Relaxed structures: Fm-3m SnF3(110) on P42/mnm GeO2(110)

1 cell of SnF3(110) on 3 of GeO2(110), with [1-10] along [1-10]; the film is strained by +1.3% and −0.7% in the plane and −1.2% along its normal. The learned potential PET-MAD placed the film on the substrate, for up to three pairs of terminations. DFT then relaxed up to 6 Å on each side of the interface, with the rest of the substrate held and the rest of the film rigid, and the same atoms of each slab alone.

The strained slab of Fm-3m SnF3(110) alone (36 F and 12 Sn atoms), relaxed in r2SCAN+rVV10:
48
Lattice="0 6.2219 0 -8.6258 0 0 0 0 30.24" pbc="T T F"
F -8.327 3.204 6.88
F -8.335 6.106 6.868
F -2.083 4.65 7.579
Sn -4.254 4.654 7.704
Sn -0.098 4.659 8.039
F -7.037 4.665 9.008
F -3.977 3.174 9.097
F -3.969 6.138 9.092
F -0.801 3.169 9.371
F -0.809 6.153 9.363
F -7.238 1.539 9.835
Sn -4.604 1.542 10.54
Sn -0.395 1.546 10.548
F -2.339 1.556 10.9
F -0.047 0.153 11.913
F -0.014 2.93 11.914
F -4.356 3.265 12.122
F -4.322 6.045 12.129
F -6.312 4.594 13.528
Sn -4.34 4.653 13.536
F -2.367 4.711 13.541
Sn -0.025 4.652 13.536
F -4.36 3.264 14.946
F -4.327 6.041 14.947
F -0.043 0.154 15.155
F -0.009 2.934 15.162
Sn -4.338 1.541 16.57
F -1.999 1.484 16.561
Sn -0.027 1.542 16.569
F -6.68 1.6 16.574
F -0.047 0.153 17.98
F -0.014 2.93 17.981
F -4.356 3.265 18.189
F -4.322 6.045 18.196
F -2.023 4.638 19.269
Sn -3.962 4.65 19.57
Sn -8.268 4.657 19.564
F -5.783 4.669 20.228
F -3.616 0.054 20.759
F -3.633 3.014 20.751
F -0.013 0.09 21.064
F -0.008 3.054 21.129
F -5.97 1.535 21.514
Sn -4.091 1.535 22.206
F -2.098 1.546 22.427
Sn -8.327 1.537 22.486
F -4.418 0.066 23.376
F -4.418 3.001 23.376
